Relaxed point defects in CoSi2 (Fm-3m)

Each is one defect in a periodic cell, named by the atoms that it adds and removes. Nearby atoms may have rearranged, and its site needn't be the most stable one. Unless it was free, the lattice is the bulk crystal's, which may come from another functional.

One interstitial Zn atom (Co27Si54Zn), relaxed in r2SCAN with the lattice free:
82
Lattice="-7.9954 0 7.9954 0 -7.9954 7.9954 15.9908 15.9908 -15.9908" pbc="T T T"
Si 14.662 14.659 -14.656
Si 14.662 11.998 -11.994
Si 12.001 14.659 -11.994
Co 13.327 13.325 -10.664
Si 11.995 11.992 -9.335
Si 14.569 9.417 -9.241
Si 9.42 14.566 -9.241
Si 9.327 9.324 -6.673
Si 11.995 9.324 -6.667
Si 6.668 11.992 -6.667
Si 9.326 11.992 -6.667
Co 7.997 7.994 -5.279
Co 13.327 7.994 -5.334
Co 7.997 13.325 -5.334
Si 6.574 6.571 -4.092
Si 9.42 6.571 -4.092
Si 6.574 9.418 -4.092
Si 9.42 9.417 -4.092
Si 3.999 11.992 -3.998
Co 7.997 5.384 -2.669
Co 5.387 7.994 -2.669
Zn 7.997 7.994 -2.669
Co 10.607 7.994 -2.669
Co 7.997 10.604 -2.669
Si 3.999 3.996 -1.339
Si 6.667 3.99 -1.339
Si 9.327 3.99 -1.339
Si 3.993 6.664 -1.339
Si 3.993 9.324 -1.339
Si 1.425 1.422 -1.245
Si 6.574 6.571 -1.245
Co 7.997 7.994 -0.059
Co 2.69 2.687 0.02
Co 7.997 2.664 -0.004
Co 5.308 5.306 0.02
Co 2.667 7.994 -0.004
Si 1.332 -1.332 1.335
Si -1.329 1.329 1.335
Si 1.332 1.329 1.335
Si 3.999 1.328 1.329
Si 6.667 1.329 1.323
Si -1.328 3.996 1.329
Si 1.331 3.996 1.329
Si 3.999 3.996 1.329
Si 1.332 6.664 1.323
Si 3.999 6.665 1.329
Co 5.308 2.687 2.638
Co 2.69 5.306 2.638
Co 2.667 -0.001 2.662
Co 0.002 2.664 2.662
Si 1.332 -3.993 3.996
Si -1.328 -1.331 3.997
Si 1.331 -1.331 3.997
Si 3.993 -1.332 3.996
Si -3.99 1.329 3.996
Si -1.328 1.328 3.997
Si 1.331 1.328 3.997
Si 3.993 1.329 3.996
Si -3.996 3.996 3.997
Si -1.329 3.99 3.996
Si 1.332 3.99 3.996
Co 2.667 -2.666 5.327
Co 0.002 -0.001 5.327
Co -2.663 2.664 5.327
Co 2.667 2.664 5.327
Si -1.329 -3.993 6.657
Si 1.332 -3.993 6.657
Si -3.99 -1.332 6.657
Si -1.328 -1.331 6.656
Si 1.331 -1.331 6.656
Si -3.99 1.329 6.657
Si -1.328 1.328 6.656
Si 1.331 1.328 6.656
Co -2.687 -5.308 8.015
Co -5.305 -2.69 8.015
Co 0.002 -2.666 7.992
Co -2.663 -0.001 7.992
Si -3.996 -3.999 9.324
Si -3.996 -1.331 9.324
Si -1.329 -1.332 9.318
Co -5.305 -5.308 10.633
Co -2.687 -2.69 10.633
